Relaxed crystal structures

YTi27V26C54 (P-3m1), relaxed in r2SCAN:
{"group": "P-3m1", "cell": {"a": 9.006, "c": 14.737}, "sites": [["Y", "1a", 0, 0, 0], ["V", "6g", 0.3379, 0, 0], ["V", "2d", "1/3", "2/3", 0.0002], ["V", "6i", 0.2224, 0.7776, 0.334], ["V", "6i", 0.5552, 0.4448, 0.3346], ["V", "6i", 0.8891, 0.1109, 0.3344], ["Ti", "1b", 0, 0, 0.5], ["Ti", "6h", 0.3333, 0, 0.5], ["Ti", "2d", "1/3", "2/3", 0.4997], ["Ti", "6i", 0.1125, 0.8875, 0.1697], ["Ti", "6i", 0.4442, 0.5558, 0.1674], ["Ti", "6i", 0.776, 0.224, 0.1697], ["C", "6i", 0.2231, 0.7769, 0.0808], ["C", "6i", 0.5557, 0.4443, 0.081], ["C", "6i", 0.8806, 0.1194, 0.0861], ["C", "6i", 0.1111, 0.8889, 0.414], ["C", "6i", 0.4442, 0.5558, 0.4142], ["C", "6i", 0.7779, 0.2221, 0.4143], ["C", "2c", 0, 0, 0.2544], ["C", "12j", 0.3341, -0.0002, 0.2544], ["C", "2d", "1/3", "2/3", 0.2538], ["C", "2d", "2/3", "1/3", 0.2561]]}
